Relaxed structures from a DFT study of O2 adsorbed on bare Ge(100), with buckled dimers (p(2×2))

They can include metastable forms and reference structures, such as a clean host or a free molecule. Learned potentials proposed many of the starting structures, and made any amorphous part.

A slab (Ge56H16O2), relaxed in r2SCAN+rVV10 with the first 32 atoms held:
74
Lattice="11.3135 0 0 0 11.3135 0 0 0 27" pbc="T T F"
H 3.683 0.842 5.007
H 9.322 0.855 5
H 4.815 1.974 5.007
H 10.459 1.992 5
H 0.855 3.665 5
H 6.498 3.683 5.007
H 1.992 4.802 5
H 7.63 4.815 5.007
H 3.665 6.511 5
H 9.34 6.498 5.007
H 4.802 7.649 5
H 10.472 7.63 5.007
H 0.842 9.34 5.007
H 6.511 9.322 5
H 1.974 10.472 5.007
H 7.649 10.459 5
Ge 2.828 0 5.938
Ge 8.485 0 5.938
Ge 0 2.828 5.938
Ge 5.657 2.828 5.938
Ge 2.828 5.657 5.938
Ge 8.485 5.657 5.938
Ge 0 8.485 5.938
Ge 5.657 8.485 5.938
Ge 1.414 1.414 7.353
Ge 7.071 1.414 7.353
Ge 4.243 4.243 7.353
Ge 9.899 4.243 7.353
Ge 1.414 7.071 7.353
Ge 7.071 7.071 7.353
Ge 4.243 9.899 7.353
Ge 9.899 9.899 7.353
Ge 11.305 0.007 8.753
Ge 8.522 2.788 8.752
Ge 2.801 2.856 8.769
Ge 0.007 5.649 8.765
Ge 5.651 5.662 8.75
Ge 2.865 8.453 8.752
Ge 8.439 8.532 8.765
Ge 5.665 11.305 8.772
Ge 4.229 1.426 10.123
Ge 7.086 4.22 10.078
Ge 9.874 7.095 10.091
Ge 1.433 9.888 10.084
Ge 9.911 1.387 10.236
Ge 4.27 7.061 10.226
Ge 1.4 4.251 10.254
Ge 7.054 9.922 10.278
Ge 5.707 2.809 11.488
Ge 8.485 5.644 11.468
Ge 0.008 8.486 11.472
Ge 2.843 11.269 11.495
Ge 8.502 0.015 11.728
Ge 11.284 2.831 11.69
Ge 2.817 5.696 11.674
Ge 5.65 8.462 11.711
Ge 1.425 1.354 13.04
Ge 4.309 4.253 13.002
Ge 7.144 1.575 13.085
Ge 9.751 4.21 13.061
Ge 7.239 7.112 13.057
Ge 1.454 7.226 13.065
Ge 9.857 9.734 13.064
Ge 4.09 9.814 13.061
Ge 10.626 6.351 13.828
Ge 6.453 4.97 13.889
Ge 0.693 10.513 13.89
Ge 3.511 2.2 14.04
Ge 5.183 0.448 14.055
Ge 8.101 3.242 14.721
Ge 8.931 8.037 14.675
Ge 2.433 8.872 14.717
O 4.694 0.735 15.841
O 3.945 2.001 15.835

A slab (Ge56H16O2), relaxed in r2SCAN+rVV10 with the first 32 atoms held:
74
Lattice="11.3135 0 0 0 11.3135 0 0 0 27" pbc="T T F"
H 3.683 0.842 5.007
H 9.322 0.855 5
H 4.815 1.974 5.007
H 10.459 1.992 5
H 0.855 3.665 5
H 6.498 3.683 5.007
H 1.992 4.802 5
H 7.63 4.815 5.007
H 3.665 6.511 5
H 9.34 6.498 5.007
H 4.802 7.649 5
H 10.472 7.63 5.007
H 0.842 9.34 5.007
H 6.511 9.322 5
H 1.974 10.472 5.007
H 7.649 10.459 5
Ge 2.828 0 5.938
Ge 8.485 0 5.938
Ge 0 2.828 5.938
Ge 5.657 2.828 5.938
Ge 2.828 5.657 5.938
Ge 8.485 5.657 5.938
Ge 0 8.485 5.938
Ge 5.657 8.485 5.938
Ge 1.414 1.414 7.353
Ge 7.071 1.414 7.353
Ge 4.243 4.243 7.353
Ge 9.899 4.243 7.353
Ge 1.414 7.071 7.353
Ge 7.071 7.071 7.353
Ge 4.243 9.899 7.353
Ge 9.899 9.899 7.353
Ge 11.29 0.014 8.754
Ge 8.517 2.801 8.78
Ge 2.796 2.869 8.752
Ge 0.012 5.646 8.753
Ge 5.655 5.668 8.763
Ge 2.867 8.444 8.757
Ge 8.452 8.509 8.765
Ge 5.67 11.296 8.756
Ge 4.246 1.445 10.072
Ge 7.096 4.254 10.13
Ge 9.902 7.085 10.097
Ge 1.421 9.889 10.068
Ge 1.398 4.26 10.24
Ge 4.247 7.029 10.249
Ge 9.898 1.381 10.27
Ge 7.056 9.905 10.253
Ge 2.748 0.094 11.422
Ge 5.655 2.833 11.48
Ge 8.529 5.675 11.523
Ge 0.015 8.491 11.475
Ge 0.002 2.831 11.685
Ge 2.833 5.627 11.708
Ge 5.47 8.634 11.67
Ge 8.469 11.28 11.733
Ge 4.147 3.979 13.029
Ge 1.492 7.225 13.017
Ge 3.947 9.974 13.006
Ge 1.533 1.493 13.053
Ge 7.047 1.515 13.059
Ge 9.824 4.184 13.086
O 6.187 7.887 13.128
Ge 9.921 9.767 13.077
Ge 7.687 6.992 13.428
Ge 0.721 10.652 13.803
Ge 4.865 0.734 13.859
Ge 10.757 6.309 13.913
O 5.299 4.951 14.048
Ge 7.021 4.817 14.344
Ge 3.183 2.406 14.698
Ge 8.403 2.83 14.732
Ge 2.372 8.945 14.663
Ge 9.291 8.109 14.89
